Relaxed structures: P63/mmc Pt2B(0001) on P63/mmc Hf(0001)

9 cells of Pt2B(0001) on 7 of Hf(0001), with [2-1-10] along [5-4-10]; the film is strained by −4.0% and −4.0% in the plane and +4.9% along its normal. The learned potential PET-MAD placed the film on the substrate, for up to three pairs of terminations. DFT then relaxed up to 6 Å on each side of the interface, with the rest of the substrate held and the rest of the film rigid, and the same atoms of each slab alone.

The interface (27 B, 35 Hf and 54 Pt atoms), relaxed in r2SCAN+rVV10:
116
Lattice="-1.5914 8.269 0 -6.3655 -5.5126 0 0 0 40.32" pbc="T T F"
Hf -6.369 -1.838 7.091
Hf -3.186 -1.838 7.091
Hf -4.778 0.919 7.091
Hf -1.595 0.919 7.091
Hf -6.369 3.675 7.091
Hf -3.186 3.675 7.091
Hf -1.595 6.431 7.091
Hf -6.366 -3.676 9.512
Hf -4.775 -0.92 9.512
Hf -1.592 -0.92 9.512
Hf -6.366 1.836 9.512
Hf -3.183 1.836 9.512
Hf -4.775 4.593 9.512
Hf -1.592 4.593 9.512
Hf -6.365 -1.837 12.075
Hf -3.183 -1.837 12.075
Hf -4.774 0.919 12.075
Hf -1.591 0.919 12.075
Hf -6.365 3.675 12.075
Hf -3.183 3.675 12.075
Hf -1.591 6.431 12.075
Hf -6.368 -3.693 14.621
Hf -4.777 -0.917 14.611
Hf -1.596 -0.919 14.606
Hf -6.365 1.846 14.601
Hf -3.198 1.849 14.631
Hf -4.769 4.609 14.619
Hf -1.567 4.594 14.623
Hf -6.372 -1.93 17.059
Hf -3.177 -1.802 17.059
Hf -4.848 0.893 17.067
Hf -1.639 0.917 17.062
Hf -6.313 3.618 17.07
Hf -3.145 3.704 17.063
Hf -1.592 6.46 17.064
Pt -1.683 2.587 19.36
Pt -5.454 -3.803 19.533
Pt -5.896 -1.037 19.534
Pt -1.125 -0.251 19.505
Pt -3.706 0.705 19.497
Pt -6.446 1.66 19.469
Pt -4.381 3.445 19.493
Pt -2.236 5.264 19.466
Pt -3.28 -2.074 19.659
B -5.341 0.474 21.012
B -0.649 1.294 20.981
B -3.277 2.258 20.965
B -5.993 3.2 21.001
B -1.113 4.108 20.973
B -3.806 4.955 21.028
B -1.66 6.798 21.003
B -4.89 -2.31 21.055
B -2.712 -0.55 21.051
Pt -1.67 2.581 22.322
Pt -5.422 -3.839 22.423
Pt -5.906 -1.054 22.422
Pt -1.125 -0.21 22.416
Pt -3.752 0.733 22.402
Pt -6.45 1.663 22.395
Pt -4.362 3.46 22.398
Pt -2.211 5.303 22.391
Pt -3.269 -2.053 22.472
Pt -4.876 -2.381 24.865
Pt -2.754 -0.544 24.865
Pt -5.406 0.375 24.865
Pt -0.632 1.294 24.865
Pt -3.285 2.213 24.865
Pt -5.937 3.131 24.865
Pt -1.163 4.05 24.865
Pt -3.815 4.969 24.865
Pt -1.693 6.806 24.865
B -5.406 -3.913 26.332
B -3.284 -2.075 26.332
B -5.936 -1.157 26.332
B -1.162 -0.238 26.332
B -3.815 0.681 26.332
B -6.467 1.6 26.332
B -1.693 2.519 26.332
B -4.345 3.437 26.332
B -2.223 5.275 26.332
Pt -4.875 -2.382 27.8
Pt -2.753 -0.544 27.8
Pt -5.405 0.375 27.8
Pt -0.631 1.293 27.8
Pt -3.283 2.212 27.8
Pt -5.936 3.131 27.8
Pt -1.162 4.05 27.8
Pt -3.814 4.968 27.8
Pt -1.692 6.806 27.8
Pt -5.402 -3.914 30.26
Pt -3.28 -2.076 30.26
Pt -5.932 -1.158 30.26
Pt -1.158 -0.239 30.26
Pt -3.811 0.68 30.26
Pt -6.463 1.599 30.26
Pt -1.689 2.517 30.26
Pt -4.341 3.436 30.26
Pt -2.219 5.274 30.26
B -4.872 -2.385 31.771
B -2.75 -0.548 31.771
B -5.402 0.371 31.771
B -0.628 1.29 31.771
B -3.28 2.209 31.771
B -5.932 3.127 31.771
B -1.158 4.046 31.771
B -3.811 4.965 31.771
B -1.689 6.803 31.771
Pt -5.404 -3.92 33.203
Pt -3.282 -2.082 33.203
Pt -5.934 -1.164 33.203
Pt -1.16 -0.245 33.203
Pt -3.812 0.674 33.203
Pt -6.465 1.593 33.203
Pt -1.691 2.511 33.203
Pt -4.343 3.43 33.203
Pt -2.221 5.268 33.203

The strained slab of P63/mmc Pt2B(0001) alone (27 B and 54 Pt atoms), relaxed in r2SCAN+rVV10:
81
Lattice="-1.5914 8.269 0 -6.3655 -5.5126 0 0 0 26.88" pbc="T T F"
Pt -5.37 -3.812 6.553
Pt -3.248 -1.975 6.553
Pt -5.901 -1.056 6.553
Pt -1.126 -0.137 6.553
Pt -3.779 0.781 6.553
Pt -6.431 1.7 6.553
Pt -1.657 2.619 6.553
Pt -4.309 3.538 6.553
Pt -2.187 5.375 6.553
B -4.851 -2.31 8.003
B -2.729 -0.473 8.003
B -5.381 0.446 8.003
B -0.607 1.365 8.003
B -3.259 2.284 8.003
B -5.911 3.202 8.003
B -1.137 4.121 8.003
B -3.789 5.04 8.003
B -1.668 6.878 8.003
Pt -5.376 -3.825 9.5
Pt -3.254 -1.987 9.5
Pt -5.906 -1.068 9.499
Pt -1.132 -0.15 9.499
Pt -3.784 0.769 9.5
Pt -6.437 1.688 9.499
Pt -1.663 2.607 9.499
Pt -4.315 3.526 9.5
Pt -2.193 5.363 9.5
Pt -4.861 -2.333 11.973
Pt -2.74 -0.495 11.973
Pt -5.392 0.423 11.973
Pt -0.618 1.342 11.973
Pt -3.27 2.261 11.973
Pt -5.922 3.18 11.973
Pt -1.148 4.098 11.973
Pt -3.8 5.017 11.973
Pt -1.679 6.855 11.973
B -5.391 -3.865 13.441
B -3.27 -2.027 13.441
B -5.922 -1.108 13.441
B -1.148 -0.189 13.441
B -3.8 0.729 13.441
B -6.452 1.648 13.441
B -1.678 2.567 13.441
B -4.33 3.486 13.441
B -2.209 5.323 13.441
Pt -4.86 -2.333 14.908
Pt -2.738 -0.496 14.908
Pt -5.391 0.423 14.908
Pt -0.616 1.342 14.908
Pt -3.269 2.261 14.908
Pt -5.921 3.179 14.908
Pt -1.147 4.098 14.908
Pt -3.799 5.017 14.908
Pt -1.677 6.854 14.908
Pt -5.387 -3.866 17.368
Pt -3.266 -2.028 17.368
Pt -5.918 -1.109 17.368
Pt -1.144 -0.191 17.368
Pt -3.796 0.728 17.368
Pt -6.448 1.647 17.368
Pt -1.674 2.566 17.368
Pt -4.326 3.484 17.368
Pt -2.205 5.322 17.368
B -4.857 -2.337 18.88
B -2.735 -0.499 18.88
B -5.387 0.419 18.88
B -0.613 1.338 18.88
B -3.266 2.257 18.88
B -5.918 3.176 18.88
B -1.144 4.095 18.88
B -3.796 5.013 18.88
B -1.674 6.851 18.88
Pt -5.389 -3.872 20.311
Pt -3.267 -2.034 20.311
Pt -5.92 -1.115 20.311
Pt -1.145 -0.197 20.311
Pt -3.798 0.722 20.311
Pt -6.45 1.641 20.311
Pt -1.676 2.56 20.311
Pt -4.328 3.479 20.311
Pt -2.206 5.316 20.311
